Relaxed structures: Pnma Co2Si(001) on Pbcn BiVO4(010)

3 cells of Co2Si(001) on 2 of BiVO4(010), with [100] along [100]; the film is strained by +4.5% and −4.2% in the plane and +0.5% along its normal. The learned potential PET-MAD placed the film on the substrate, for up to three pairs of terminations. DFT then relaxed up to 6 Å on each side of the interface, with the rest of the substrate held and the rest of the film rigid, and the same atoms of each slab alone.

The interface (16 Bi, 48 Co, 64 O, 24 Si and 16 V atoms), relaxed in r2SCAN+rVV10:
168
Lattice="5.0138 0 0 0 10.5134 0 0 0 50.4" pbc="T T F"
O 3.266 0.197 6.766
O 1.741 2.43 6.773
O 3.266 5.453 6.766
O 1.741 7.686 6.773
V 2.506 1.311 7.722
Bi 0.001 3.939 7.741
V 2.506 6.568 7.722
Bi 0.001 9.196 7.741
O 1.23 0.415 8.64
O 3.788 2.207 8.635
O 1.23 5.672 8.64
O 3.788 7.463 8.635
O 1.199 3.08 9.486
O 3.816 4.799 9.483
O 1.199 8.337 9.486
O 3.816 10.056 9.483
V 2.506 3.944 10.323
V 2.506 9.201 10.323
Bi 0 1.316 10.433
Bi 0 6.572 10.433
O 3.222 2.84 11.356
O 1.792 5.048 11.358
O 3.222 8.097 11.356
O 1.792 10.305 11.358
O 4.276 0.214 12.713
O 0.737 2.415 12.713
O 4.276 5.47 12.713
O 0.737 7.671 12.713
Bi 2.507 3.942 13.608
Bi 2.507 9.199 13.608
V 0 1.314 13.76
V 0 6.571 13.76
O 1.279 0.438 14.616
O 3.735 2.19 14.616
O 1.279 5.695 14.616
O 3.735 7.447 14.616
O 1.279 3.066 15.425
O 3.735 4.819 15.425
O 1.279 8.323 15.425
O 3.735 10.075 15.425
V 0 3.942 16.281
V 0 9.199 16.281
Bi 2.507 1.314 16.433
Bi 2.507 6.571 16.433
O 4.276 2.842 17.328
O 0.737 5.043 17.328
O 4.276 8.099 17.328
O 0.737 10.3 17.328
O 3.244 0.214 18.675
O 1.769 2.415 18.675
O 3.244 5.47 18.675
O 1.769 7.671 18.675
Bi 0 3.942 19.57
Bi 0 9.199 19.57
V 2.507 1.314 19.723
V 2.507 6.571 19.723
O 1.228 0.438 20.578
O 3.786 2.19 20.578
O 1.228 5.695 20.578
O 3.786 7.447 20.578
O 1.228 3.066 21.387
O 3.786 4.819 21.387
O 1.228 8.323 21.387
O 3.786 10.075 21.387
V 2.507 3.942 22.243
V 2.507 9.199 22.243
Bi 0 1.314 22.396
Bi 0 6.571 22.396
O 3.244 2.842 23.291
O 1.769 5.043 23.291
O 3.244 8.099 23.291
O 1.769 10.3 23.291
O 4.199 0.42 24.556
O 0.768 2.513 24.619
O 0.732 7.747 24.644
O 4.285 5.572 24.814
Bi 2.51 9.327 25.423
Bi 2.57 3.825 25.584
V 0.067 1.366 25.665
V 0.159 6.616 25.76
O 1.429 0.462 26.273
O 1.488 5.692 26.456
O 3.985 2.269 26.724
O 4.045 7.412 26.928
O 4.069 10.076 26.977
O 1.347 3.03 27.269
O 1.399 8.304 27.302
O 3.899 4.686 27.665
V 4.866 8.972 27.927
V 4.995 3.491 28.194
Bi 2.482 6.553 28.428
Bi 2.31 0.85 28.992
O 3.617 8.473 29.218
O 0.556 9.963 29.206
O 4.383 2.256 29.495
O 0.851 4.293 29.528
Co 1.146 2.609 30.543
Co 0.988 5.725 30.731
Co 1.003 9.15 30.817
Si 3.609 9.06 30.864
Si 3.647 2.4 31.044
Si 3.728 5.791 31.143
Co 2.518 0.502 31.637
Co 2.453 4.072 31.902
Co 2.347 7.491 31.902
Co 4.954 0.51 32.143
Co 4.864 7.522 32.183
Co 4.907 4.022 32.28
Si 1.195 2.247 32.885
Si 1.122 5.787 33.044
Si 1.125 9.284 33.042
Co 3.51 2.238 33.304
Co 3.472 9.297 33.252
Co 3.476 5.785 33.4
Co 1.834 0.528 34.179
Co 1.81 3.998 34.23
Co 1.852 7.543 34.256
Si 4.158 0.507 34.501
Si 4.125 4 34.537
Si 4.165 7.563 34.511
Co 0.377 2.256 35.27
Co 0.37 5.78 35.293
Co 0.384 9.295 35.293
Co 2.882 2.265 35.745
Co 2.89 9.294 35.732
Co 2.88 5.772 35.769
Si 1.626 0.52 36.504
Si 1.626 4.024 36.504
Si 1.626 7.529 36.504
Co 4.328 0.522 36.818
Co 4.328 4.026 36.818
Co 4.328 7.531 36.818
Co 0.997 2.27 37.723
Co 0.997 5.774 37.723
Co 0.997 9.279 37.723
Si 3.701 2.271 38.036
Si 3.701 5.776 38.036
Si 3.701 9.28 38.036
Co 2.457 0.52 38.778
Co 2.457 4.024 38.778
Co 2.457 7.529 38.778
Co 4.969 0.52 39.23
Co 4.969 4.025 39.23
Co 4.969 7.529 39.23
Si 1.171 2.272 40.014
Si 1.171 5.776 40.014
Si 1.171 9.281 40.014
Co 3.485 2.273 40.32
Co 3.485 5.777 40.32
Co 3.485 9.282 40.32
Co 1.83 0.52 41.182
Co 1.83 4.024 41.182
Co 1.83 7.529 41.182
Si 4.215 0.521 41.456
Si 4.215 4.025 41.456
Si 4.215 7.53 41.456
Co 0.409 2.273 42.346
Co 0.409 5.777 42.346
Co 0.409 9.282 42.346
Co 2.893 2.272 42.709
Co 2.893 5.777 42.709
Co 2.893 9.281 42.709
Si 1.572 0.521 43.478
Si 1.572 4.025 43.478
Si 1.572 7.53 43.478
Co 4.213 0.518 43.663
Co 4.213 4.023 43.663
Co 4.213 7.527 43.663

The strained slab of Pnma Co2Si(001) alone (48 Co and 24 Si atoms), relaxed in r2SCAN+rVV10:
72
Lattice="5.0138 0 0 0 10.5134 0 0 0 25.92" pbc="T T F"
Co 1.082 2.252 6.521
Co 1.082 5.756 6.521
Co 1.082 9.261 6.521
Si 3.71 2.252 6.702
Si 3.71 5.756 6.702
Si 3.71 9.261 6.702
Co 2.44 0.499 7.522
Co 2.44 4.004 7.522
Co 2.44 7.508 7.522
Co 4.904 0.499 7.811
Co 4.904 4.004 7.811
Co 4.904 7.508 7.811
Si 1.136 2.252 8.736
Si 1.136 5.756 8.736
Si 1.136 9.261 8.736
Co 3.521 2.252 9.015
Co 3.522 5.756 9.015
Co 3.522 9.261 9.015
Co 1.887 0.499 9.914
Co 1.887 4.004 9.914
Co 1.887 7.508 9.914
Si 4.2 0.499 10.195
Si 4.2 4.004 10.195
Si 4.2 7.508 10.195
Co 0.413 2.252 10.98
Co 0.413 5.756 10.98
Co 0.413 9.261 10.98
Co 2.926 2.252 11.446
Co 2.926 5.756 11.446
Co 2.926 9.261 11.446
Si 1.663 0.499 12.195
Si 1.663 4.003 12.195
Si 1.663 7.508 12.195
Co 4.365 0.501 12.509
Co 4.365 4.005 12.509
Co 4.365 7.51 12.509
Co 1.034 2.249 13.413
Co 1.034 5.753 13.413
Co 1.034 9.258 13.413
Si 3.738 2.25 13.727
Si 3.738 5.755 13.727
Si 3.738 9.259 13.727
Co 2.493 0.499 14.468
Co 2.493 4.003 14.468
Co 2.493 7.508 14.468
Co 5.006 0.499 14.921
Co 5.006 4.004 14.921
Co 5.006 7.508 14.921
Si 1.207 2.251 15.705
Si 1.207 5.755 15.705
Si 1.207 9.26 15.705
Co 3.522 2.252 16.011
Co 3.522 5.756 16.011
Co 3.522 9.261 16.011
Co 1.867 0.499 16.873
Co 1.867 4.003 16.873
Co 1.867 7.508 16.873
Si 4.251 0.5 17.147
Si 4.251 4.004 17.147
Si 4.251 7.509 17.147
Co 0.445 2.252 18.037
Co 0.445 5.756 18.037
Co 0.445 9.261 18.037
Co 2.929 2.251 18.4
Co 2.929 5.756 18.4
Co 2.929 9.26 18.4
Si 1.609 0.5 19.169
Si 1.609 4.004 19.169
Si 1.609 7.509 19.169
Co 4.249 0.497 19.353
Co 4.249 4.002 19.353
Co 4.249 7.506 19.353
